Relaxed point defects in Mg6TiO8 (Fm-3m)

Each is one defect in a periodic cell, named by the atoms that it adds and removes. Nearby atoms may have rearranged, and its site needn't be the most stable one. Unless it was free, the lattice is the bulk crystal's, which may come from another functional.

Ti in place of one O atom (Mg36O47Ti7, charge +4), loosely relaxed in r2SCAN:
90
Lattice="8.4272 4.2136 -4.2136 4.2136 -8.4272 -4.2136 -4.2136 -4.2136 -8.4272" pbc="T T T"
Mg 6.291 -8.433 -14.73
O 6.294 -6.324 -14.75
Mg 2.013 -10.443 -12.643
O 2.251 -8.434 -12.64
O 6.124 -8.448 -12.643
Ti 4.184 -8.338 -12.636
O 4.19 -6.478 -12.645
Mg 6.296 -6.328 -12.642
Mg 10.528 -6.321 -12.638
O 8.403 -6.171 -12.64
Ti 8.406 -4.312 -12.649
O 6.467 -4.211 -12.647
Mg 6.219 -2.203 -12.645
O 4.205 -1.936 -12.647
O 4.189 -8.449 -10.703
O 8.398 -4.195 -10.71
O 4.206 0.002 -10.706
Mg -0.024 -10.538 -10.561
Mg -0.029 -6.38 -10.593
Mg 2.164 -4.217 -10.602
Mg 6.29 -4.217 -10.553
Mg 10.5 -4.211 -10.553
O 2.073 -10.53 -10.527
Mg 2.082 -8.426 -10.533
Mg 6.277 -8.431 -10.544
O 2.089 -6.325 -10.539
Mg 4.194 -6.322 -10.513
O 6.3 -6.325 -10.536
Mg 8.401 -6.294 -10.506
Mg 8.394 -2.172 -10.472
O 2.089 -2.107 -10.537
Mg 4.193 -2.107 -10.537
O 6.288 -2.112 -10.533
O -0.026 -8.408 -10.369
O -0.036 -4.216 -10.426
O 4.182 -4.219 -10.367
Mg 6.22 0 -10.442
O 1.912 -8.407 -8.428
O 8.4 -6.494 -8.407
Mg 2.16 -6.387 -8.428
Mg 6.293 -6.336 -8.427
O -0.04 -6.21 -8.428
O 4.181 -6.158 -8.428
Ti -0.017 -4.217 -8.429
O 2.05 -4.216 -8.428
Ti 4.274 -4.215 -8.427
O 6.146 -4.214 -8.429
O 10.631 -4.214 -8.43
Ti 12.503 -4.217 -8.425
O 4.182 -2.275 -8.425
O -0.035 -2.22 -8.427
Mg 6.291 -2.09 -8.428
Mg 10.5 -2.091 -8.433
Mg 2.163 -2.042 -8.427
O 8.398 -1.936 -8.449
O 6.467 0.004 -8.434
Ti 8.407 0.001 -8.33
O 4.182 -4.216 -6.483
O 8.403 -0.003 -6.473
Mg 8.399 -6.259 -6.382
O -0.038 -4.214 -6.431
Mg 8.401 -2.136 -6.351
O 2.085 -6.325 -6.319
Mg 4.194 -6.322 -6.322
O 6.292 -6.319 -6.325
Mg 2.162 -4.217 -6.257
Mg 6.294 -4.218 -6.307
O 2.089 -2.106 -6.318
Mg 4.194 -2.132 -6.323
O 6.299 -2.108 -6.32
Mg -0.029 -2.048 -6.265
Mg 6.297 -0.003 -6.316
Mg 10.528 -0.006 -6.321
O 6.294 2.105 -6.32
O 4.206 -8.427 -6.15
O 4.191 0.001 -6.17
O 8.401 -4.234 -6.148
Ti 4.184 -0.006 -4.312
O 4.207 -6.492 -4.217
O 1.913 -4.216 -4.237
O -0.026 -2.279 -4.237
Mg 2.081 -2.109 -4.219
Mg 6.278 -2.099 -4.215
O 4.189 -1.94 -4.194
O 2.251 -0.003 -4.209
O 6.123 -0.001 -4.195
Mg 6.29 2.086 -4.212
Mg 2.011 -0.001 -2.2
Mg -0.024 -2.083 -2.107
O 2.073 -2.116 -2.115

Ti in place of one O atom (Mg36O47Ti7, charge +6), loosely relaxed in r2SCAN:
90
Lattice="8.4272 4.2136 -4.2136 4.2136 -8.4272 -4.2136 -4.2136 -4.2136 -8.4272" pbc="T T T"
Mg 6.262 -8.414 -14.752
O 6.315 -6.252 -14.728
Mg 8.352 -6.508 -14.636
O 8.398 -6.033 -12.691
O 6.51 -4.157 -12.732
Ti 1.982 -10.39 -12.615
O 2.176 -8.498 -12.575
O 6.132 -8.398 -12.644
Ti 4.261 -8.33 -12.636
O 4.155 -6.458 -12.633
Mg 6.294 -6.253 -12.627
Mg 10.483 -6.273 -12.599
Mg 6.243 -2.131 -12.632
O 4.203 -1.908 -12.645
Ti 8.388 -4.141 -12.399
O 4.238 -8.398 -10.686
O 4.2 -0.014 -10.683
O 2.012 -10.433 -10.579
O 6.296 -6.253 -10.551
O 8.385 -4.152 -10.607
Mg 2.119 -4.145 -10.563
Mg 6.294 -8.382 -10.492
O 2.029 -6.339 -10.532
Mg 4.196 -6.252 -10.516
Mg 8.381 -6.302 -10.473
Mg -0.04 -6.112 -10.547
Mg 6.216 -4.17 -10.466
O -0.056 -4.118 -10.497
Mg 4.171 -2.093 -10.495
O 6.287 -2.097 -10.537
O 2.072 -2.049 -10.518
Mg 6.248 -0.024 -10.462
Mg 2.311 -8.349 -10.431
O 4.154 -4.185 -10.359
Mg 8.386 -2.055 -10.409
O 1.845 -8.359 -8.486
O -0.048 -6.349 -8.453
O 8.361 -6.42 -8.39
Mg 2.109 -6.29 -8.414
Mg 6.262 -6.282 -8.449
O 4.157 -6.136 -8.413
Ti 12.567 -4.251 -8.415
O 2.068 -4.17 -8.407
Ti 4.179 -4.172 -8.391
O 6.1 -4.191 -8.398
O -2.151 -4.078 -8.393
Mg -0.014 -4.147 -8.392
O 10.693 -4.138 -8.396
O 4.172 -2.236 -8.401
Mg 6.248 -2.056 -8.396
O -0.145 -2.046 -8.388
Mg 2.164 -2.026 -8.403
Mg 10.469 -2.034 -8.392
O 8.364 -1.896 -8.403
O 6.411 0.067 -8.439
Ti 8.35 0.052 -8.396
O 8.308 0.054 -6.473
Mg 8.416 -6.232 -6.365
O 4.158 -4.192 -6.449
Mg 2.117 -8.374 -6.263
O 2.062 -6.298 -6.283
Mg 4.132 -6.276 -6.342
O -0.055 -4.163 -6.287
Mg 6.264 -4.128 -6.34
O 2.083 -2.058 -6.299
Mg 4.172 -2.079 -6.281
O 6.262 -2.075 -6.283
Mg 8.337 -2.082 -6.333
Mg 6.257 0.038 -6.3
Mg 10.264 0.042 -6.285
O 6.257 2.187 -6.303
O 6.254 -6.251 -6.17
Mg 2.118 -4.163 -6.236
Mg 0.032 -2.025 -6.241
O 4.199 -8.362 -6.129
O 8.36 -4.188 -6.127
O 4.167 0.051 -6.128
O 1.892 -4.17 -4.165
O -0.066 -2.21 -4.216
Mg 2.078 -2.07 -4.19
Mg 6.26 -2.029 -4.197
O 2.219 0.062 -4.163
Ti 4.166 0.063 -4.229
O 6.107 0.053 -4.175
Mg 6.26 2.123 -4.196
O 4.292 -6.384 -4.137
O 4.171 -1.898 -4.142
O 2.09 -2.099 -2.08
Mg -0.071 -2.046 -2.13
Mg 2.018 0.035 -2.148

Ti in place of one O atom (Mg36O47Ti7, charge +3, atomic moments summing to 0.9 μB), loosely relaxed in r2SCAN:
90
Lattice="8.4272 4.2136 -4.2136 4.2136 -8.4272 -4.2136 -4.2136 -4.2136 -8.4272" pbc="T T T"
Mg 8.404 -6.326 -14.772
Mg 6.295 -8.432 -14.739
O 6.296 -6.326 -14.745
Mg 2.011 -10.457 -12.645
O 6.126 -8.451 -12.644
O 2.248 -8.439 -12.641
Ti 4.183 -8.345 -12.642
O 4.192 -6.477 -12.644
Mg 6.296 -6.326 -12.642
O 8.401 -6.167 -12.64
Ti 8.4 -4.298 -12.643
O 6.46 -4.209 -12.645
Mg 6.222 -2.19 -12.645
O 4.204 -1.946 -12.645
O 4.19 -8.448 -10.704
O 8.398 -4.196 -10.704
O 4.206 0.002 -10.699
Mg -0.028 -6.377 -10.597
O -0.011 -4.217 -10.565
Mg 2.146 -4.216 -10.594
O 2.071 -10.518 -10.518
Mg 2.082 -8.424 -10.532
Mg 6.293 -8.431 -10.535
O 2.092 -6.332 -10.543
Mg 4.192 -6.32 -10.512
O 6.297 -6.324 -10.541
Mg 8.402 -6.311 -10.506
Mg 6.285 -4.217 -10.539
Mg 10.505 -4.211 -10.544
Mg 8.394 -2.166 -10.468
O 2.09 -2.102 -10.541
Mg 4.192 -2.108 -10.536
O 6.287 -2.12 -10.523
Mg 6.236 -0.001 -10.455
O -0.026 -8.41 -10.368
O 4.182 -4.219 -10.377
O 1.911 -8.405 -8.425
O 8.403 -6.482 -8.419
Mg 2.145 -6.373 -8.426
Mg 6.288 -6.329 -8.431
O -0.041 -6.24 -8.43
O 4.177 -6.165 -8.428
Ti -0.077 -4.215 -8.428
O 2.1 -4.217 -8.427
Ti 4.228 -4.213 -8.426
O 6.128 -4.216 -8.429
O 10.646 -4.214 -8.429
Ti 12.552 -4.218 -8.431
O 4.178 -2.268 -8.425
O -0.039 -2.191 -8.427
Mg 2.149 -2.056 -8.426
Mg 6.284 -2.099 -8.423
Mg 10.507 -2.097 -8.43
O 8.399 -1.949 -8.439
O 6.455 0.001 -8.426
Ti 8.405 -0.001 -8.385
Mg 6.312 2.101 -8.42
O 4.181 -4.216 -6.477
O 8.404 -0.005 -6.486
Mg 8.399 -6.265 -6.389
Mg 8.4 -2.121 -6.352
O 2.086 -6.329 -6.316
Mg 4.192 -6.323 -6.321
O 6.29 -6.311 -6.335
O -0.016 -4.214 -6.291
Mg 2.143 -4.216 -6.264
Mg 6.288 -4.215 -6.318
Mg -0.027 -2.053 -6.26
O 2.089 -2.103 -6.316
Mg 4.193 -2.118 -6.318
O 6.299 -2.111 -6.319
Mg 6.298 -0.001 -6.319
Mg 10.514 -0.006 -6.328
O 6.294 2.112 -6.324
Mg 8.405 2.116 -6.325
O 4.206 -8.429 -6.161
O 8.402 -4.235 -6.154
O 4.192 0.001 -6.158
Ti 4.188 -0.002 -4.26
O 4.204 -6.482 -4.215
O 1.924 -4.22 -4.22
O -0.026 -2.27 -4.226
Mg 2.084 -2.111 -4.219
Mg 6.282 -2.098 -4.22
O 4.193 -1.946 -4.204
O 2.243 -0.002 -4.215
O 6.14 0 -4.211
Mg 6.298 2.09 -4.218
Mg 2.025 -0.002 -2.187
O 2.074 -2.122 -2.122

Ti in place of one O atom (Mg36O47Ti7, charge +1, atomic moments summing to 2.5 μB), loosely relaxed in r2SCAN:
90
Lattice="8.4272 4.2136 -4.2136 4.2136 -8.4272 -4.2136 -4.2136 -4.2136 -8.4272" pbc="T T T"
O 6.299 -6.326 -14.753
Mg 6.292 -8.421 -14.744
Mg 8.401 -6.311 -14.739
Mg 2.02 -10.454 -12.641
O 2.232 -8.431 -12.643
Ti 4.194 -8.438 -12.641
O 6.157 -8.434 -12.646
O 4.194 -6.487 -12.645
Mg 6.297 -6.323 -12.643
Mg 10.502 -6.312 -12.628
O 8.401 -6.158 -12.639
O 6.441 -4.215 -12.643
Ti 8.402 -4.206 -12.642
Mg 6.232 -2.19 -12.645
O 4.206 -1.947 -12.644
O 4.194 -8.431 -10.676
O 8.398 -4.214 -10.672
O 4.205 0 -10.696
Mg -0.027 -6.395 -10.608
O -0.02 -4.215 -10.575
Mg 2.139 -4.217 -10.596
O 2.077 -10.516 -10.516
Mg 2.084 -8.423 -10.53
Mg 6.307 -8.421 -10.532
O 2.086 -6.326 -10.539
Mg 4.196 -6.333 -10.544
O 6.295 -6.323 -10.535
Mg 8.402 -6.319 -10.532
Mg 6.287 -4.228 -10.529
Mg 10.501 -4.221 -10.536
Mg 8.394 -2.182 -10.463
O 2.09 -2.102 -10.542
Mg 4.192 -2.109 -10.535
O 6.285 -2.128 -10.516
Mg 6.231 0.001 -10.454
O -0.026 -8.427 -10.396
O 4.177 -4.218 -10.387
O 1.937 -8.419 -8.419
O 8.403 -6.462 -8.426
O -0.026 -6.36 -8.429
Mg 2.136 -6.38 -8.428
Mg 6.289 -6.316 -8.44
O 4.176 -6.173 -8.429
Ti -0.108 -4.214 -8.43
O 2.127 -4.216 -8.429
Ti 4.185 -4.216 -8.428
O 6.121 -4.216 -8.428
O 10.646 -4.216 -8.428
Ti 12.578 -4.215 -8.429
O 4.176 -2.258 -8.426
O -0.02 -2.069 -8.429
Mg 6.287 -2.115 -8.415
Mg 10.502 -2.108 -8.422
Mg 2.139 -2.048 -8.427
O 8.398 -1.971 -8.431
O 6.441 -0.001 -8.429
Ti 8.402 -0.002 -8.436
O 4.177 -4.215 -6.47
O 8.401 -0.005 -6.484
Mg 8.399 -6.249 -6.395
O 2.087 -6.329 -6.315
Mg 4.192 -6.321 -6.323
O 6.288 -6.303 -6.341
O -0.026 -4.216 -6.284
Mg 2.136 -4.216 -6.264
Mg 6.289 -4.204 -6.328
O 2.086 -2.105 -6.318
Mg 4.196 -2.1 -6.311
O 6.295 -2.109 -6.321
Mg 8.402 -2.112 -6.325
Mg 6.297 -0.001 -6.32
Mg 10.502 -0.016 -6.333
O 6.3 2.109 -6.317
Mg 8.401 2.095 -6.334
O 4.205 -8.429 -6.161
O 8.403 -4.218 -6.182
Mg -0.027 -2.036 -6.249
O 4.194 0.001 -6.158
O 4.206 -6.484 -4.215
O 1.938 -4.225 -4.226
O -0.026 -2.248 -4.217
Mg 2.083 -2.115 -4.221
Mg 6.306 -2.112 -4.223
O 4.193 -1.968 -4.213
O 2.233 -0.001 -4.213
Ti 4.194 -0.003 -4.207
O 6.158 0.002 -4.21
Mg 6.292 2.101 -4.223
Mg 2.02 -0.003 -2.189
O 2.077 -2.128 -2.128

Ti in place of one O atom (Mg36O47Ti7, charge +5, atomic moments summing to 0.4 μB), loosely relaxed in r2SCAN:
90
Lattice="8.4272 4.2136 -4.2136 4.2136 -8.4272 -4.2136 -4.2136 -4.2136 -8.4272" pbc="T T T"
Mg 6.272 -8.397 -14.743
Mg 8.349 -6.406 -14.661
O 6.29 -6.272 -14.73
O 8.396 -6.071 -12.664
O 6.462 -4.168 -12.674
Ti 1.99 -10.404 -12.614
O 2.178 -8.504 -12.593
O 6.125 -8.403 -12.631
Ti 4.251 -8.331 -12.628
O 4.148 -6.46 -12.629
Mg 6.285 -6.253 -12.621
Mg 10.491 -6.272 -12.584
Mg 6.246 -2.137 -12.625
O 4.202 -1.902 -12.63
Ti 8.385 -4.164 -12.529
O 4.195 -8.403 -10.686
O 8.384 -4.147 -10.655
O 4.196 0.03 -10.682
O 2.037 -10.456 -10.593
Mg 2.115 -4.158 -10.558
Mg 6.286 -8.381 -10.488
O 2.061 -6.307 -10.529
Mg 4.184 -6.26 -10.507
O 6.285 -6.267 -10.54
Mg 8.382 -6.278 -10.477
Mg -0.042 -6.221 -10.539
Mg 6.244 -4.167 -10.494
O -0.052 -4.146 -10.507
Mg 4.171 -2.079 -10.493
O 6.271 -2.078 -10.526
O 2.071 -2.045 -10.514
Mg 6.243 -0.005 -10.455
Mg 2.206 -8.344 -10.439
O 4.158 -4.177 -10.354
Mg 8.381 -2.084 -10.441
O 1.889 -8.37 -8.441
O 8.366 -6.423 -8.381
O -0.048 -6.307 -8.42
Mg 2.107 -6.301 -8.405
Mg 6.268 -6.279 -8.445
O 4.163 -6.128 -8.407
Mg -0.014 -4.173 -8.397
O 2.075 -4.165 -8.403
Ti 4.187 -4.169 -8.399
O 6.105 -4.185 -8.401
Ti 12.557 -4.246 -8.41
O -2.153 -4.076 -8.398
O 10.683 -4.136 -8.401
O 4.171 -2.228 -8.399
O -0.138 -2.053 -8.395
Mg 6.256 -2.052 -8.4
Mg 2.155 -2.03 -8.399
Mg 10.459 -2.037 -8.4
O 8.364 -1.897 -8.411
O 6.417 0.066 -8.428
Ti 8.362 0.05 -8.39
O 4.165 -4.183 -6.452
O 8.342 0.049 -6.472
Mg 8.415 -6.236 -6.357
Mg 2.087 -8.373 -6.289
O 2.07 -6.288 -6.278
Mg 4.132 -6.276 -6.343
O -0.053 -4.164 -6.285
Mg 6.271 -4.128 -6.34
O 2.076 -2.053 -6.296
Mg 4.171 -2.071 -6.284
O 6.27 -2.069 -6.282
Mg 8.356 -2.075 -6.328
Mg 6.265 0.047 -6.296
Mg 10.359 0.045 -6.283
O 6.267 2.178 -6.29
O 6.258 -6.258 -6.184
Mg 2.116 -4.165 -6.24
Mg 0.014 -2.027 -6.236
O 4.195 -8.358 -6.123
O 8.361 -4.191 -6.127
O 4.167 0.055 -6.12
O 4.295 -6.385 -4.16
O 1.895 -4.17 -4.179
O -0.063 -2.211 -4.211
Mg 2.072 -2.069 -4.187
Mg 6.261 -2.023 -4.193
O 4.171 -1.902 -4.155
O 2.218 0.062 -4.166
Ti 4.168 0.05 -4.217
O 6.112 0.058 -4.174
Mg 6.263 2.13 -4.194
Mg -0.06 -2.052 -2.118
O 2.062 -2.079 -2.078
Mg 2.023 0.021 -2.146

Ti in place of one Mg atom (Mg35O48Ti7, charge +2), loosely relaxed in r2SCAN:
90
Lattice="8.4272 4.2136 -4.2136 4.2136 -8.4272 -4.2136 -4.2136 -4.2136 -8.4272" pbc="T T T"
Mg 6.284 -8.464 -14.741
O 6.415 -6.322 -14.749
O 8.432 -6.211 -12.757
Mg 2.147 -10.532 -12.676
O 6.486 -4.23 -12.663
O 2.264 -8.437 -12.634
Ti 4.218 -8.429 -12.641
O 6.171 -8.419 -12.648
O 4.22 -6.468 -12.65
Mg 6.286 -6.326 -12.606
O 4.217 -1.94 -12.609
O 4.211 -8.437 -10.68
O 0.003 -4.206 -10.679
O 8.432 -4.247 -10.701
Mg 0.007 -6.282 -10.558
O 4.216 0.117 -10.643
Ti 0.005 -10.53 -10.537
O 2.019 -10.535 -10.533
Mg 2.147 -8.392 -10.538
O 2.095 -6.333 -10.533
Mg 4.215 -6.319 -10.532
O 6.335 -6.319 -10.545
Mg 8.423 -6.347 -10.497
Mg 2.11 -4.215 -10.534
Mg 6.305 -4.223 -10.523
O 2.122 -2.097 -10.537
Mg 4.21 -2.145 -10.509
O 6.323 -2.107 -10.546
O -0.001 -8.546 -10.427
O 4.218 -4.222 -10.388
O 0.002 -6.488 -8.461
Ti 0 -8.384 -8.383
O 1.943 -8.448 -8.443
O 8.431 -6.467 -8.419
Mg -2.103 -6.322 -8.427
Mg 2.127 -6.308 -8.438
Mg 6.324 -6.322 -8.427
O 4.216 -6.176 -8.435
O -2.269 -4.199 -8.408
O 2.26 -4.217 -8.428
Ti 4.217 -4.213 -8.425
O 6.174 -4.217 -8.433
O 10.703 -4.194 -8.41
O 4.216 -2.256 -8.435
Mg 2.111 -2.109 -8.424
Mg 6.313 -2.115 -8.417
O -0.004 -1.962 -8.418
O 8.432 -1.962 -8.422
O 6.477 0.005 -8.435
O 4.212 -4.222 -6.469
O 8.433 -0.007 -6.465
Mg 4.221 -6.297 -6.359
Mg 2.11 -8.427 -6.319
Mg 0.002 -6.308 -6.31
O 2.108 -6.333 -6.321
O 6.309 -6.323 -6.309
Mg -2.073 -4.245 -6.317
Mg 2.116 -4.204 -6.326
Mg 6.317 -4.211 -6.324
Mg 0.055 -2.105 -6.324
O 2.119 -2.108 -6.321
Mg 4.217 -2.108 -6.32
O 6.316 -2.108 -6.32
Mg 8.381 -2.111 -6.317
Mg 2.112 -0.004 -6.317
Mg 6.315 -0.011 -6.314
O 6.323 2.119 -6.321
O 4.215 -8.395 -6.152
O -0.004 -4.209 -6.176
O 8.432 -4.206 -6.175
O 4.218 0.006 -6.171
Mg 2.073 -6.318 -4.246
Ti 0.003 -4.212 -4.214
O 1.955 -4.221 -4.207
O -0.003 -2.251 -4.22
Mg -2.071 -2.111 -4.183
Mg 2.117 -2.102 -4.224
Mg 6.319 -2.106 -4.217
O 4.214 -1.959 -4.206
O 2.257 0 -4.21
Ti 4.214 -0.002 -4.214
O 6.171 0.002 -4.212
Mg 6.304 2.094 -4.205
O 4.212 -6.429 -4.094
Mg 2.073 -4.183 -2.11
Mg 0.002 -2.12 -2.12
O 2.108 -2.107 -2.095
Mg 2.128 0.009 -2.12
Mg 4.216 2.103 -2.109
Ti 0.005 -0.045 -0.042

Ti in place of one Mg atom (Mg35O48Ti7, charge +1, atomic moments summing to 0.9 μB), loosely relaxed in r2SCAN:
90
Lattice="8.4272 4.2136 -4.2136 4.2136 -8.4272 -4.2136 -4.2136 -4.2136 -8.4272" pbc="T T T"
Mg 6.293 -8.444 -14.75
O 6.313 -6.322 -14.747
Mg 2.141 -10.537 -12.657
O 8.431 -6.178 -12.697
O 2.262 -8.434 -12.635
Ti 4.215 -8.428 -12.641
O 6.169 -8.422 -12.647
O 4.211 -6.468 -12.644
Mg 6.291 -6.319 -12.625
O 6.476 -4.218 -12.645
O 4.214 -1.952 -12.624
O 4.22 -8.43 -10.681
O 0.003 -4.208 -10.682
O 8.428 -4.232 -10.694
O 4.217 0.047 -10.679
Ti 0.002 -10.534 -10.534
O 2.118 -10.534 -10.534
Mg 2.139 -8.412 -10.532
Mg 0.006 -6.296 -10.546
O 2.102 -6.328 -10.531
Mg 4.216 -6.321 -10.533
O 6.331 -6.318 -10.542
Mg 8.426 -6.334 -10.511
Mg 2.109 -4.214 -10.534
Mg 6.31 -4.218 -10.529
O 2.116 -2.1 -10.537
Mg 4.212 -2.133 -10.522
O 6.322 -2.106 -10.541
O 0.001 -8.476 -10.389
O 4.215 -4.221 -10.387
Ti 0.002 -8.397 -8.401
O 1.956 -8.433 -8.43
O 0.003 -6.477 -8.444
O 8.428 -6.468 -8.422
Mg -2.105 -6.321 -8.427
Mg 2.121 -6.316 -8.431
Mg 6.322 -6.321 -8.427
O 4.217 -6.174 -8.433
O -2.257 -4.211 -8.423
O 2.259 -4.216 -8.428
Ti 4.215 -4.213 -8.426
O 6.173 -4.215 -8.429
O 10.689 -4.21 -8.425
O 4.217 -2.256 -8.432
Mg 2.114 -2.107 -8.428
Mg 6.316 -2.109 -8.423
Mg 10.506 -2.111 -8.44
O 0.007 -1.961 -8.425
O 8.425 -1.96 -8.429
O 6.477 0.005 -8.433
O 4.215 -4.219 -6.469
O 8.425 0.001 -6.468
Mg 2.109 -8.428 -6.32
Mg 0.002 -6.314 -6.314
O 2.11 -6.328 -6.317
Mg 4.219 -6.309 -6.344
O 6.314 -6.324 -6.313
Mg -2.076 -4.227 -6.324
Mg 2.116 -4.21 -6.322
Mg 6.319 -4.215 -6.319
Mg 0.036 -2.107 -6.321
O 2.116 -2.107 -6.322
Mg 4.215 -2.107 -6.32
O 6.315 -2.109 -6.32
Mg 8.395 -2.108 -6.32
Mg 2.113 -0.001 -6.321
Mg 6.316 -0.006 -6.319
Mg 10.508 0.012 -6.317
O 6.321 2.113 -6.324
O 4.216 -8.41 -6.161
O 0.006 -4.216 -6.173
O 8.426 -4.211 -6.173
O 4.216 0.004 -6.172
O 4.215 -6.464 -4.157
Ti 0.002 -4.214 -4.214
O 1.954 -4.22 -4.208
O 0.007 -2.255 -4.212
Mg -2.075 -2.104 -4.201
Mg 2.116 -2.106 -4.218
Mg 6.318 -2.109 -4.214
O 4.215 -1.959 -4.209
O 2.259 0 -4.212
Ti 4.216 -0.002 -4.215
O 6.173 0.001 -4.213
Mg 6.309 2.101 -4.21
Ti 8.43 4.182 -4.24
Mg 0.002 -2.114 -2.114
O 2.11 -2.11 -2.1
Mg 2.121 0.003 -2.112
Mg 4.215 2.106 -2.108
